Relaxed structures from a DFT study of an adlayer of Me-amd on Co/Si-terminated CoSi(100)

They can include metastable forms and reference structures, such as a clean host or a free molecule. Learned potentials proposed many of the starting structures, and made any amorphous part.

A slab (C4Co48H9N2Si48), relaxed in rev-vdW-DF2 with the first 48 atoms held:
111
Lattice="12.4992 0 0 -3.1248 9.3744 0 0 0 27.5" pbc="T T F"
Co 0 2.219 6
Co 6.25 2.219 6
Co 3.125 5.344 6
Co 9.374 5.344 6
Co 0 8.469 6
Co 6.25 8.469 6
Si 0.983 0 6.055
Si 7.232 0 6.055
Si 4.107 3.125 6.055
Si 10.357 3.125 6.055
Si 0.983 6.25 6.055
Si 7.232 6.25 6.055
Si 4.687 0.58 6.874
Si 10.937 0.58 6.874
Co 2.468 1.562 6.929
Co 8.718 1.562 6.929
Si 1.562 3.704 6.874
Si 7.812 3.704 6.874
Co -0.657 4.687 6.929
Co 5.593 4.687 6.929
Si -1.562 6.829 6.874
Si 4.687 6.829 6.874
Co 2.468 7.812 6.929
Co 8.718 7.812 6.929
Co 4.687 2.468 8.21
Co 10.937 2.468 8.21
Co 1.562 5.593 8.21
Co 7.812 5.593 8.21
Co -1.562 8.718 8.21
Co 4.687 8.718 8.21
Si 0.58 1.562 8.264
Si 6.829 1.562 8.264
Si 3.704 4.687 8.264
Si 9.954 4.687 8.264
Si 0.58 7.812 8.264
Si 6.829 7.812 8.264
Co 5.344 0 9.138
Co 11.594 0 9.138
Si 3.125 0.983 9.084
Si 9.374 0.983 9.084
Co 2.219 3.125 9.138
Co 8.469 3.125 9.138
Si 0 4.107 9.084
Si 6.25 4.107 9.084
Co -0.906 6.25 9.138
Co 5.344 6.25 9.138
Si 3.125 7.232 9.084
Si 9.374 7.232 9.084
Co 0.012 2.229 10.428
Co 6.261 2.215 10.427
Co 3.142 5.34 10.421
Co 9.39 5.346 10.423
Co 0.011 8.462 10.424
Co 6.261 8.465 10.427
Si 7.232 -0.001 10.492
Si 4.109 3.121 10.496
Si 10.359 3.133 10.496
Si 0.986 6.248 10.482
Si 7.237 6.246 10.493
Si -2.146 9.365 10.493
Si 4.692 0.565 11.302
Si 10.942 0.581 11.289
Co 2.48 1.528 11.306
Co 8.732 1.541 11.309
Si 1.581 3.691 11.3
Si 7.819 3.696 11.304
Co -0.646 4.691 11.343
Co 5.614 4.66 11.31
Si -1.546 6.812 11.325
Si 4.694 6.819 11.303
Co 2.486 7.782 11.305
Co 8.738 7.772 11.329
Co 4.728 2.478 12.614
Co 10.981 2.507 12.616
Co 1.622 5.606 12.59
Co 7.871 5.614 12.608
Co -1.546 8.711 12.601
Co 4.728 8.741 12.61
Si 6.851 1.539 12.848
Si 3.745 4.669 12.848
Si 9.98 4.685 12.845
Si 0.588 7.772 12.805
Si 6.855 7.8 12.81
Si 0.619 1.541 12.858
Co 2.228 3.065 13.399
Co 8.46 3.073 13.409
Co 5.343 6.201 13.407
Co 2.196 9.308 13.407
Co 8.458 9.343 13.355
Si 3.202 0.915 13.466
Si 9.473 0.947 13.456
Si 0.12 4.042 13.461
Si 6.347 4.076 13.47
Co -0.873 6.148 13.544
Si 3.222 7.191 13.468
Si 9.468 7.172 13.599
N -0.915 6.481 15.439
N 9.339 7.042 15.421
H 7.25 7.06 15.438
H 1.11 5.957 15.55
C -1.998 6.862 16.098
C 8.078 7.193 16.148
C 0.336 6.382 16.195
H 0.687 7.375 16.529
H 7.971 8.189 16.609
H 7.974 6.418 16.923
H 0.226 5.732 17.08
C -1.947 7.119 17.581
H -1.084 7.753 17.825
H 9.649 7.617 17.942
H -1.825 6.177 18.139

A slab (C4Co48H9N2Si48), relaxed in rev-vdW-DF2 with the first 48 atoms held:
111
Lattice="12.4992 0 0 -3.1248 9.3744 0 0 0 27.5" pbc="T T F"
Co 0 2.219 6
Co 6.25 2.219 6
Co 3.125 5.344 6
Co 9.374 5.344 6
Co 0 8.469 6
Co 6.25 8.469 6
Si 0.983 0 6.055
Si 7.232 0 6.055
Si 4.107 3.125 6.055
Si 10.357 3.125 6.055
Si 0.983 6.25 6.055
Si 7.232 6.25 6.055
Si 4.687 0.58 6.874
Si 10.937 0.58 6.874
Co 2.468 1.562 6.929
Co 8.718 1.562 6.929
Si 1.562 3.704 6.874
Si 7.812 3.704 6.874
Co -0.657 4.687 6.929
Co 5.593 4.687 6.929
Si -1.562 6.829 6.874
Si 4.687 6.829 6.874
Co 2.468 7.812 6.929
Co 8.718 7.812 6.929
Co 4.687 2.468 8.21
Co 10.937 2.468 8.21
Co 1.562 5.593 8.21
Co 7.812 5.593 8.21
Co -1.562 8.718 8.21
Co 4.687 8.718 8.21
Si 0.58 1.562 8.264
Si 6.829 1.562 8.264
Si 3.704 4.687 8.264
Si 9.954 4.687 8.264
Si 0.58 7.812 8.264
Si 6.829 7.812 8.264
Co 5.344 0 9.138
Co 11.594 0 9.138
Si 3.125 0.983 9.084
Si 9.374 0.983 9.084
Co 2.219 3.125 9.138
Co 8.469 3.125 9.138
Si 0 4.107 9.084
Si 6.25 4.107 9.084
Co -0.906 6.25 9.138
Co 5.344 6.25 9.138
Si 3.125 7.232 9.084
Si 9.374 7.232 9.084
Co 0.011 2.216 10.427
Co 6.261 2.23 10.428
Co 3.14 5.346 10.423
Co 9.392 5.34 10.421
Co 0.012 8.465 10.427
Co 6.261 8.462 10.424
Si 0.982 -0.001 10.492
Si 4.11 3.133 10.496
Si 10.359 3.121 10.496
Si 0.987 6.246 10.493
Si 7.235 6.248 10.482
Si 4.104 9.366 10.493
Si 4.693 0.582 11.289
Si 10.941 0.566 11.302
Co 2.482 1.541 11.309
Co 8.73 1.528 11.306
Si 1.569 3.696 11.304
Si 7.83 3.691 11.3
Co -0.636 4.66 11.31
Co 5.604 4.691 11.344
Si -1.556 6.819 11.303
Si 4.704 6.812 11.325
Co 2.488 7.772 11.329
Co 8.736 7.782 11.305
Co 4.731 2.507 12.616
Co 10.977 2.478 12.614
Co 1.622 5.614 12.609
Co 7.872 5.606 12.59
Co -1.522 8.741 12.61
Co 4.703 8.712 12.601
Si 0.602 1.54 12.848
Si 3.731 4.686 12.845
Si 9.995 4.669 12.848
Si 0.605 7.8 12.809
Si 6.838 7.772 12.805
Si 6.869 1.542 12.858
Co 2.21 3.073 13.409
Co 8.478 3.065 13.399
Co -0.906 6.202 13.407
Co 2.209 9.344 13.354
Co 8.446 9.308 13.407
Si 3.224 0.947 13.456
Si 9.451 0.915 13.466
Si 6.37 4.043 13.461
Si 0.098 4.076 13.47
Co 5.377 6.148 13.544
Si 9.472 7.191 13.468
Si 3.219 7.173 13.599
N 5.336 6.486 15.438
N 3.091 7.049 15.421
H 1.003 7.083 15.438
H 7.364 5.974 15.545
C 4.254 6.869 16.098
C 1.831 7.208 16.149
C 6.588 6.389 16.194
H 6.932 7.381 16.536
H 1.732 8.204 16.612
H 1.721 6.432 16.921
H 6.482 5.731 17.073
C 4.31 7.132 17.579
H 5.152 7.8 17.81
H 3.393 7.596 17.95
H 4.476 6.198 18.138

A slab (C4Co48H9N2Si48), relaxed in rev-vdW-DF2 with the first 48 atoms held:
111
Lattice="12.4992 0 0 -3.1248 9.3744 0 0 0 27.5" pbc="T T F"
Co 0 2.219 6
Co 6.25 2.219 6
Co 3.125 5.344 6
Co 9.374 5.344 6
Co 0 8.469 6
Co 6.25 8.469 6
Si 0.983 0 6.055
Si 7.232 0 6.055
Si 4.107 3.125 6.055
Si 10.357 3.125 6.055
Si 0.983 6.25 6.055
Si 7.232 6.25 6.055
Si 4.687 0.58 6.874
Si 10.937 0.58 6.874
Co 2.468 1.562 6.929
Co 8.718 1.562 6.929
Si 1.562 3.704 6.874
Si 7.812 3.704 6.874
Co -0.657 4.687 6.929
Co 5.593 4.687 6.929
Si -1.562 6.829 6.874
Si 4.687 6.829 6.874
Co 2.468 7.812 6.929
Co 8.718 7.812 6.929
Co 4.687 2.468 8.21
Co 10.937 2.468 8.21
Co 1.562 5.593 8.21
Co 7.812 5.593 8.21
Co -1.562 8.718 8.21
Co 4.687 8.718 8.21
Si 0.58 1.562 8.264
Si 6.829 1.562 8.264
Si 3.704 4.687 8.264
Si 9.954 4.687 8.264
Si 0.58 7.812 8.264
Si 6.829 7.812 8.264
Co 5.344 0 9.138
Co 11.594 0 9.138
Si 3.125 0.983 9.084
Si 9.374 0.983 9.084
Co 2.219 3.125 9.138
Co 8.469 3.125 9.138
Si 0 4.107 9.084
Si 6.25 4.107 9.084
Co -0.906 6.25 9.138
Co 5.344 6.25 9.138
Si 3.125 7.232 9.084
Si 9.374 7.232 9.084
Co 0.014 2.218 10.422
Co 6.263 2.216 10.423
Co 3.138 5.339 10.423
Co 9.385 5.341 10.427
Co 0.012 8.48 10.428
Co 6.264 8.466 10.427
Si 0.987 0.01 10.497
Si 4.105 3.112 10.499
Si 10.358 3.12 10.495
Si 0.984 6.246 10.478
Si 7.232 6.246 10.496
Si 4.109 9.373 10.494
Si 4.694 0.566 11.302
Si 10.947 0.571 11.305
Co 8.74 1.534 11.314
Si 1.581 3.689 11.325
Si 7.819 3.691 11.305
Co 5.608 4.648 11.311
Co -0.648 4.667 11.299
Si -1.559 6.825 11.3
Si 4.699 6.812 11.3
Co 2.488 7.777 11.301
Co 8.734 7.788 11.313
Co 2.482 1.553 11.356
Co 4.726 2.453 12.616
Co 11.004 2.495 12.62
Co 1.597 5.624 12.586
Co 7.854 5.607 12.615
Co -1.52 8.735 12.605
Co 4.747 8.73 12.606
Si 0.627 1.538 12.842
Si 3.715 4.646 12.805
Si 9.985 4.678 12.848
Si 0.603 7.826 12.815
Si 6.863 1.546 12.854
Si 6.862 7.783 12.851
Co 8.469 3.071 13.407
Si 0.078 4.096 13.437
Co -0.909 6.21 13.41
Co 5.327 6.179 13.405
Co 2.254 9.305 13.373
Co 8.466 9.325 13.411
Si 9.482 0.947 13.474
Co 2.224 3.05 13.529
Si 6.336 4.051 13.472
Si 3.225 7.179 13.457
Si 9.472 7.198 13.473
Si 3.22 0.916 13.639
N 2.44 3.046 15.448
N 2.961 0.794 15.455
H 1.952 5.08 15.514
H -0.072 8.083 15.457
C 2.748 1.952 16.128
C 2.294 4.293 16.197
C -0.026 8.907 16.181
H 3.256 4.622 16.628
H 0.936 8.831 16.716
H -0.853 8.767 16.893
H 1.556 4.201 17.012
C 2.887 1.993 17.627
H 3.542 2.823 17.924
H 3.303 1.067 18.03
H 1.908 2.168 18.102

A slab (C4Co48H9N2Si48), relaxed in rev-vdW-DF2 with the first 48 atoms held:
111
Lattice="12.4992 0 0 -3.1248 9.3744 0 0 0 27.5" pbc="T T F"
Co 0 2.219 6
Co 6.25 2.219 6
Co 3.125 5.344 6
Co 9.374 5.344 6
Co 0 8.469 6
Co 6.25 8.469 6
Si 0.983 0 6.055
Si 7.232 0 6.055
Si 4.107 3.125 6.055
Si 10.357 3.125 6.055
Si 0.983 6.25 6.055
Si 7.232 6.25 6.055
Si 4.687 0.58 6.874
Si 10.937 0.58 6.874
Co 2.468 1.562 6.929
Co 8.718 1.562 6.929
Si 1.562 3.704 6.874
Si 7.812 3.704 6.874
Co -0.657 4.687 6.929
Co 5.593 4.687 6.929
Si -1.562 6.829 6.874
Si 4.687 6.829 6.874
Co 2.468 7.812 6.929
Co 8.718 7.812 6.929
Co 4.687 2.468 8.21
Co 10.937 2.468 8.21
Co 1.562 5.593 8.21
Co 7.812 5.593 8.21
Co -1.562 8.718 8.21
Co 4.687 8.718 8.21
Si 0.58 1.562 8.264
Si 6.829 1.562 8.264
Si 3.704 4.687 8.264
Si 9.954 4.687 8.264
Si 0.58 7.812 8.264
Si 6.829 7.812 8.264
Co 5.344 0 9.138
Co 11.594 0 9.138
Si 3.125 0.983 9.084
Si 9.374 0.983 9.084
Co 2.219 3.125 9.138
Co 8.469 3.125 9.138
Si 0 4.107 9.084
Si 6.25 4.107 9.084
Co -0.906 6.25 9.138
Co 5.344 6.25 9.138
Si 3.125 7.232 9.084
Si 9.374 7.232 9.084
Co 0.014 2.216 10.426
Co 6.262 2.23 10.428
Co 3.139 5.343 10.423
Co 9.387 5.341 10.424
Co 0.01 8.466 10.427
Co 6.263 8.463 10.423
Si 4.112 3.135 10.497
Si 10.359 3.124 10.495
Si 0.984 6.245 10.495
Si 7.23 6.237 10.5
Si -2.142 9.371 10.496
Si 4.109 9.371 10.477
Si 4.69 0.576 11.3
Si 10.948 0.562 11.3
Co 2.483 1.538 11.313
Co 8.738 1.526 11.3
Si 1.572 3.696 11.305
Si 7.819 3.691 11.302
Co -0.634 4.659 11.314
Si -1.555 6.816 11.305
Si 4.706 6.813 11.325
Co 2.476 7.792 11.298
Co 8.733 7.772 11.312
Co 5.609 4.677 11.357
Co 4.73 2.485 12.605
Co 10.996 2.48 12.605
Co 1.629 5.621 12.62
Co 7.853 5.579 12.62
Co -1.52 8.732 12.615
Co 4.722 8.747 12.586
Si 0.612 1.534 12.85
Si 6.852 1.577 12.812
Si 3.749 4.662 12.835
Si 0.611 7.804 12.848
Si 6.839 7.766 12.806
Si 9.989 4.671 12.852
Co 2.215 3.076 13.411
Co 8.505 3.056 13.37
Co -0.905 6.196 13.407
Si 3.201 7.223 13.435
Co 2.216 9.336 13.408
Co 8.451 9.303 13.405
Si 3.223 0.95 13.473
Si 9.475 0.929 13.456
Si 0.107 4.072 13.474
Co 5.343 6.171 13.533
Si 9.463 7.176 13.472
Si 6.351 4.042 13.645
H 6.554 1.868 15.469
N 6.038 3.893 15.45
N 5.486 6.137 15.457
H 5.36 8.223 15.511
C 5.716 5.021 16.131
C 6.229 2.64 16.178
C 5.275 7.377 16.203
H 5.288 2.293 16.636
H 4.264 7.416 16.649
H 7.003 2.728 16.957
H 6.025 7.514 16.998
C 5.643 4.956 17.633
H 5.114 4.05 17.954
H 6.655 4.913 18.069
H 5.125 5.821 18.055

A slab (C8Co48H18N4Si48), relaxed in rev-vdW-DF2 with the first 48 atoms held:
126
Lattice="12.4992 0 0 -3.1248 9.3744 0 0 0 27.5" pbc="T T F"
Co 0 2.219 6
Co 6.25 2.219 6
Co 3.125 5.344 6
Co 9.374 5.344 6
Co 0 8.469 6
Co 6.25 8.469 6
Si 0.983 0 6.055
Si 7.232 0 6.055
Si 4.107 3.125 6.055
Si 10.357 3.125 6.055
Si 0.983 6.25 6.055
Si 7.232 6.25 6.055
Si 4.687 0.58 6.874
Si 10.937 0.58 6.874
Co 2.468 1.562 6.929
Co 8.718 1.562 6.929
Si 1.562 3.704 6.874
Si 7.812 3.704 6.874
Co -0.657 4.687 6.929
Co 5.593 4.687 6.929
Si -1.562 6.829 6.874
Si 4.687 6.829 6.874
Co 2.468 7.812 6.929
Co 8.718 7.812 6.929
Co 4.687 2.468 8.21
Co 10.937 2.468 8.21
Co 1.562 5.593 8.21
Co 7.812 5.593 8.21
Co -1.562 8.718 8.21
Co 4.687 8.718 8.21
Si 0.58 1.562 8.264
Si 6.829 1.562 8.264
Si 3.704 4.687 8.264
Si 9.954 4.687 8.264
Si 0.58 7.812 8.264
Si 6.829 7.812 8.264
Co 5.344 0 9.138
Co 11.594 0 9.138
Si 3.125 0.983 9.084
Si 9.374 0.983 9.084
Co 2.219 3.125 9.138
Co 8.469 3.125 9.138
Si 0 4.107 9.084
Si 6.25 4.107 9.084
Co -0.906 6.25 9.138
Co 5.344 6.25 9.138
Si 3.125 7.232 9.084
Si 9.374 7.232 9.084
Co 0.019 2.23 10.424
Co 6.264 2.22 10.424
Co 3.142 5.338 10.422
Co 9.39 5.343 10.421
Co 0.011 8.461 10.425
Co 6.261 8.477 10.429
Si 7.233 0.008 10.496
Si 4.113 3.118 10.498
Si 10.361 3.133 10.485
Si 0.984 6.249 10.482
Si 7.232 6.238 10.491
Si -2.144 9.364 10.496
Si 4.692 0.567 11.304
Si 10.956 0.576 11.286
Co 2.484 1.526 11.306
Co 8.726 1.568 11.34
Si 1.582 3.688 11.301
Si 7.827 3.685 11.328
Co 5.616 4.645 11.327
Co -0.647 4.684 11.34
Si -1.548 6.805 11.325
Si 4.693 6.827 11.288
Co 2.484 7.786 11.301
Co 8.734 7.763 11.321
Co 4.742 2.478 12.615
Co 10.995 2.495 12.591
Co 1.615 5.607 12.588
Co 7.837 5.585 12.589
Co -1.552 8.698 12.602
Co 4.725 8.755 12.615
Si 3.741 4.673 12.818
Si 9.955 4.666 12.816
Si 0.583 7.769 12.814
Si 6.864 7.793 12.824
Si 0.63 1.538 12.873
Si 6.85 1.555 12.857
Co 8.475 9.328 13.348
Si 9.495 0.912 13.443
Co 2.234 3.067 13.402
Co 5.339 6.218 13.355
Si 3.223 7.189 13.45
Co 2.196 9.306 13.41
Si 3.203 0.918 13.466
Co 8.503 3.016 13.547
Si 0.121 4.034 13.456
Co -0.888 6.132 13.54
Si 6.352 4.055 13.606
Si 9.444 7.127 13.586
N 6.222 3.889 15.436
H 4.136 3.959 15.443
N -0.92 6.491 15.437
N 9.333 7.048 15.42
H 10.502 2.841 15.523
N 8.465 3.313 15.451
H 7.248 7.006 15.463
H 1.087 5.912 15.567
C 7.375 3.662 16.115
C -1.995 6.904 16.09
C 8.08 7.246 16.144
C 9.708 3.15 16.209
C 4.963 4.043 16.162
C 0.337 6.419 16.184
H 0.727 7.426 16.42
H 7.945 8.286 16.488
H 10.027 4.098 16.679
H 4.879 5.025 16.66
H 4.834 3.244 16.909
H 9.608 2.379 16.994
H 8.009 6.569 17.009
H 0.223 5.856 17.127
C 7.387 3.8 17.617
C -1.923 7.257 17.555
H -1.055 7.906 17.74
H 9.679 7.784 17.891
H 8.331 4.24 17.963
H 6.562 4.423 17.976
H 7.298 2.809 18.094
H -1.793 6.359 18.181

A slab (C8Co48H18N4Si48), relaxed in rev-vdW-DF2 with the first 48 atoms held:
126
Lattice="12.4992 0 0 -3.1248 9.3744 0 0 0 27.5" pbc="T T F"
Co 0 2.219 6
Co 6.25 2.219 6
Co 3.125 5.344 6
Co 9.374 5.344 6
Co 0 8.469 6
Co 6.25 8.469 6
Si 0.983 0 6.055
Si 7.232 0 6.055
Si 4.107 3.125 6.055
Si 10.357 3.125 6.055
Si 0.983 6.25 6.055
Si 7.232 6.25 6.055
Si 4.687 0.58 6.874
Si 10.937 0.58 6.874
Co 2.468 1.562 6.929
Co 8.718 1.562 6.929
Si 1.562 3.704 6.874
Si 7.812 3.704 6.874
Co -0.657 4.687 6.929
Co 5.593 4.687 6.929
Si -1.562 6.829 6.874
Si 4.687 6.829 6.874
Co 2.468 7.812 6.929
Co 8.718 7.812 6.929
Co 4.687 2.468 8.21
Co 10.937 2.468 8.21
Co 1.562 5.593 8.21
Co 7.812 5.593 8.21
Co -1.562 8.718 8.21
Co 4.687 8.718 8.21
Si 0.58 1.562 8.264
Si 6.829 1.562 8.264
Si 3.704 4.687 8.264
Si 9.954 4.687 8.264
Si 0.58 7.812 8.264
Si 6.829 7.812 8.264
Co 5.344 0 9.138
Co 11.594 0 9.138
Si 3.125 0.983 9.084
Si 9.374 0.983 9.084
Co 2.219 3.125 9.138
Co 8.469 3.125 9.138
Si 0 4.107 9.084
Si 6.25 4.107 9.084
Co -0.906 6.25 9.138
Co 5.344 6.25 9.138
Si 3.125 7.232 9.084
Si 9.374 7.232 9.084
Co 0.014 2.219 10.424
Co 6.268 2.23 10.424
Co 3.14 5.342 10.421
Co 9.391 5.338 10.422
Co 0.012 8.477 10.429
Co 6.261 8.461 10.425
Si 0.983 0.008 10.496
Si 4.112 3.133 10.485
Si 10.363 3.118 10.498
Si 0.982 6.238 10.491
Si 7.234 6.249 10.482
Si 4.105 9.363 10.496
Si 4.706 0.575 11.286
Si 10.942 0.566 11.305
Co 8.734 1.526 11.307
Co 2.476 1.568 11.34
Si 1.577 3.685 11.328
Si 7.831 3.688 11.301
Co -0.634 4.644 11.327
Co 5.603 4.684 11.339
Si -1.557 6.827 11.288
Si 4.702 6.805 11.325
Co 2.484 7.763 11.321
Co 8.733 7.786 11.301
Co 4.745 2.495 12.591
Co 10.991 2.478 12.614
Co 1.587 5.585 12.589
Co 7.864 5.607 12.588
Co 4.698 8.698 12.603
Co -1.525 8.755 12.615
Si 3.704 4.665 12.815
Si 9.991 4.673 12.816
Si 0.615 7.792 12.825
Si 6.833 7.768 12.816
Si 6.88 1.537 12.873
Si 0.6 1.555 12.856
Co 2.225 9.328 13.348
Si 3.245 0.912 13.443
Co 8.484 3.067 13.402
Co -0.911 6.218 13.355
Co 8.445 9.306 13.41
Si 9.453 0.918 13.466
Co 2.252 3.015 13.546
Si 6.37 4.033 13.455
Co 5.361 6.131 13.54
Si 9.473 7.188 13.45
Si 0.102 4.055 13.607
Si 3.194 7.127 13.587
N -0.032 3.882 15.436
H 10.382 3.978 15.433
N 5.327 6.482 15.439
N 3.081 7.04 15.42
H 4.255 2.864 15.521
N 2.211 3.307 15.451
H 0.996 7.003 15.46
H 7.333 5.901 15.568
C 1.118 3.647 16.116
C 4.25 6.89 16.093
C 1.826 7.234 16.144
C 3.451 3.141 16.211
C -1.294 4.031 16.159
C 6.581 6.398 16.189
H 6.971 7.402 16.442
H 1.694 8.272 16.498
H 3.753 4.08 16.712
H -1.369 4.999 16.684
H 11.06 3.211 16.881
H 3.359 2.346 16.973
H 1.752 6.549 17.003
H 6.463 5.82 17.122
C 1.134 3.762 17.62
C 4.315 7.225 17.562
H 5.2 7.843 17.768
H 3.43 7.776 17.891
H 0.267 4.31 18
H 2.045 4.272 17.962
H 1.135 2.76 18.081
H 4.407 6.316 18.179

A slab (C8Co48H18N4Si48), relaxed in rev-vdW-DF2 with the first 48 atoms held:
126
Lattice="12.4992 0 0 -3.1248 9.3744 0 0 0 27.5" pbc="T T F"
Co 0 2.219 6
Co 6.25 2.219 6
Co 3.125 5.344 6
Co 9.374 5.344 6
Co 0 8.469 6
Co 6.25 8.469 6
Si 0.983 0 6.055
Si 7.232 0 6.055
Si 4.107 3.125 6.055
Si 10.357 3.125 6.055
Si 0.983 6.25 6.055
Si 7.232 6.25 6.055
Si 4.687 0.58 6.874
Si 10.937 0.58 6.874
Co 2.468 1.562 6.929
Co 8.718 1.562 6.929
Si 1.562 3.704 6.874
Si 7.812 3.704 6.874
Co -0.657 4.687 6.929
Co 5.593 4.687 6.929
Si -1.562 6.829 6.874
Si 4.687 6.829 6.874
Co 2.468 7.812 6.929
Co 8.718 7.812 6.929
Co 4.687 2.468 8.21
Co 10.937 2.468 8.21
Co 1.562 5.593 8.21
Co 7.812 5.593 8.21
Co -1.562 8.718 8.21
Co 4.687 8.718 8.21
Si 0.58 1.562 8.264
Si 6.829 1.562 8.264
Si 3.704 4.687 8.264
Si 9.954 4.687 8.264
Si 0.58 7.812 8.264
Si 6.829 7.812 8.264
Co 5.344 0 9.138
Co 11.594 0 9.138
Si 3.125 0.983 9.084
Si 9.374 0.983 9.084
Co 2.219 3.125 9.138
Co 8.469 3.125 9.138
Si 0 4.107 9.084
Si 6.25 4.107 9.084
Co -0.906 6.25 9.138
Co 5.344 6.25 9.138
Si 3.125 7.232 9.084
Si 9.374 7.232 9.084
Co 0.012 2.228 10.429
Co 6.261 2.212 10.425
Co 9.388 5.344 10.424
Co 3.143 5.355 10.424
Co 0.016 8.467 10.421
Co 6.267 8.463 10.422
Si 7.234 -0.001 10.482
Si 4.105 3.114 10.496
Si 10.358 3.133 10.496
Si 7.238 6.243 10.498
Si 0.987 6.258 10.486
Si -2.142 9.363 10.49
Si 4.702 0.556 11.325
Si 10.943 0.578 11.288
Co 2.484 1.514 11.321
Co 8.733 1.537 11.301
Si 1.581 3.7 11.286
Si 7.817 3.691 11.304
Co -0.648 4.693 11.34
Co 5.609 4.651 11.306
Si -1.547 6.81 11.328
Si 4.707 6.813 11.301
Co 2.478 7.809 11.34
Co 8.74 7.769 11.327
Co 4.698 2.449 12.602
Co 10.975 2.505 12.615
Co 1.621 5.62 12.591
Co 7.867 5.603 12.614
Co -1.537 8.71 12.589
Co 4.739 8.732 12.588
Si 0.615 1.543 12.825
Si 6.833 1.52 12.814
Si 0.58 7.79 12.816
Si 6.866 7.798 12.817
Si 3.755 4.662 12.873
Si 9.975 4.68 12.857
Co 2.225 3.079 13.348
Si 9.473 0.939 13.45
Co 8.445 3.057 13.41
Si 0.121 4.038 13.443
Co 5.359 6.192 13.402
Co 8.464 9.344 13.354
Si 6.328 4.043 13.466
Co -0.872 6.141 13.547
Si 3.246 7.159 13.456
Co 2.237 9.257 13.539
Si 3.194 0.878 13.586
Si 9.476 7.18 13.605
N 5.33 0.241 15.437
N 3.084 0.797 15.42
N 9.346 7.015 15.435
H 7.26 7.09 15.441
H 1 0.754 15.463
H 1.127 5.969 15.523
N -0.912 6.438 15.452
H 4.213 9.04 15.566
C 4.255 0.654 16.09
C 1.83 0.993 16.144
C -2.002 6.787 16.115
C 6.588 0.17 16.183
C 0.331 6.273 16.21
C 8.087 7.17 16.16
H 6.976 1.178 16.42
H 1.695 2.033 16.49
H 0.648 7.218 16.686
H 8.004 8.151 16.661
H 7.954 6.369 16.905
H 1.76 0.314 17.009
H 0.231 5.497 16.991
H 3.349 8.981 17.126
C 4.328 1.007 17.555
C -1.991 6.921 17.617
H 5.194 1.658 17.74
H 3.429 1.531 17.892
H -1.047 7.359 17.966
H 9.684 7.546 17.977
H 10.416 5.93 18.092
H 4.461 0.109 18.18

A slab (C8Co48H18N4Si48), relaxed in rev-vdW-DF2 with the first 48 atoms held:
126
Lattice="12.4992 0 0 -3.1248 9.3744 0 0 0 27.5" pbc="T T F"
Co 0 2.219 6
Co 6.25 2.219 6
Co 3.125 5.344 6
Co 9.374 5.344 6
Co 0 8.469 6
Co 6.25 8.469 6
Si 0.983 0 6.055
Si 7.232 0 6.055
Si 4.107 3.125 6.055
Si 10.357 3.125 6.055
Si 0.983 6.25 6.055
Si 7.232 6.25 6.055
Si 4.687 0.58 6.874
Si 10.937 0.58 6.874
Co 2.468 1.562 6.929
Co 8.718 1.562 6.929
Si 1.562 3.704 6.874
Si 7.812 3.704 6.874
Co -0.657 4.687 6.929
Co 5.593 4.687 6.929
Si -1.562 6.829 6.874
Si 4.687 6.829 6.874
Co 2.468 7.812 6.929
Co 8.718 7.812 6.929
Co 4.687 2.468 8.21
Co 10.937 2.468 8.21
Co 1.562 5.593 8.21
Co 7.812 5.593 8.21
Co -1.562 8.718 8.21
Co 4.687 8.718 8.21
Si 0.58 1.562 8.264
Si 6.829 1.562 8.264
Si 3.704 4.687 8.264
Si 9.954 4.687 8.264
Si 0.58 7.812 8.264
Si 6.829 7.812 8.264
Co 5.344 0 9.138
Co 11.594 0 9.138
Si 3.125 0.983 9.084
Si 9.374 0.983 9.084
Co 2.219 3.125 9.138
Co 8.469 3.125 9.138
Si 0 4.107 9.084
Si 6.25 4.107 9.084
Co -0.906 6.25 9.138
Co 5.344 6.25 9.138
Si 3.125 7.232 9.084
Si 9.374 7.232 9.084
Co 0.019 2.23 10.424
Co 6.264 2.219 10.424
Co 3.142 5.338 10.422
Co 9.39 5.342 10.421
Co 0.011 8.461 10.425
Co 6.261 8.478 10.429
Si 7.233 0.008 10.496
Si 4.113 3.118 10.497
Si 10.361 3.133 10.485
Si 0.984 6.249 10.482
Si 7.232 6.238 10.491
Si -2.144 9.363 10.496
Si 4.692 0.566 11.304
Si 10.956 0.575 11.286
Co 2.484 1.526 11.306
Co 8.726 1.568 11.34
Si 1.582 3.688 11.301
Si 7.827 3.685 11.328
Co 5.615 4.645 11.327
Co -0.647 4.684 11.339
Si -1.548 6.805 11.325
Si 4.693 6.828 11.288
Co 2.483 7.786 11.301
Co 8.734 7.763 11.321
Co 4.742 2.478 12.614
Co 10.995 2.495 12.591
Co 1.615 5.607 12.588
Co 7.837 5.585 12.589
Co -1.552 8.698 12.603
Co 4.725 8.755 12.615
Si 3.741 4.673 12.817
Si 9.954 4.665 12.815
Si 0.583 7.769 12.815
Si 6.864 7.793 12.824
Si 0.63 1.537 12.873
Si 6.85 1.555 12.856
Co 8.474 9.328 13.349
Si 9.495 0.913 13.443
Co 2.234 3.067 13.402
Co 5.338 6.219 13.354
Si 3.223 7.188 13.45
Co 2.195 9.306 13.41
Si 3.203 0.918 13.466
Co 8.502 3.016 13.547
Si 0.121 4.033 13.456
Co -0.888 6.131 13.54
Si 6.351 4.055 13.605
Si 9.443 7.127 13.587
N 6.217 3.886 15.434
H 4.131 3.966 15.439
N -0.922 6.483 15.438
N 9.331 7.039 15.421
H 10.502 2.858 15.518
N 8.46 3.31 15.453
H 7.246 7.001 15.458
H 1.091 5.923 15.561
C 7.368 3.654 16.116
C -1.999 6.888 16.093
C 8.076 7.227 16.145
C 9.702 3.14 16.21
C 4.958 4.044 16.159
C 0.333 6.403 16.188
H 0.71 7.407 16.457
H 7.942 8.262 16.506
H 10.01 4.077 16.708
H 4.879 5.024 16.661
H 4.824 3.243 16.903
H 9.608 2.345 16.973
H 8.001 6.535 16.998
H 0.22 5.81 17.113
C 7.367 3.776 17.619
C -1.931 7.221 17.562
H -1.068 7.873 17.758
H 9.667 7.736 17.906
H 8.328 4.156 17.986
H 6.572 4.441 17.972
H 7.21 2.787 18.082
H -1.794 6.315 18.174
